Relaxed crystal structures

Hg4SeS3 (C2), relaxed in r2SCAN:
{"group": "C2", "cell": {"a": 14.932, "b": 8.631, "c": 9.707, "beta": 89.95}, "sites": [["Hg", "2b", 0, 0.3767, 0.5], ["Hg", "2b", 0, 0.865, 0.5], ["Hg", "4c", 0.2467, 0.6202, 0.4937], ["Hg", "4c", 0.1868, 0.3188, 0.1651], ["Hg", "4c", 0.1853, 0.8145, 0.1642], ["Hg", "4c", 0.4327, 0.5566, 0.1689], ["Hg", "4c", 0.4367, 0.067, 0.1683], ["Se", "2a", 0, 0.2398, 0], ["Se", "4c", 0.1289, 0.1299, 0.3371], ["S", "2a", 0, 0.735, 0], ["S", "4c", 0.253, 0.4877, 0.0001], ["S", "4c", 0.1309, 0.6311, 0.3262], ["S", "4c", 0.3819, 0.3741, 0.3357], ["S", "4c", 0.3824, 0.8883, 0.3345]]}
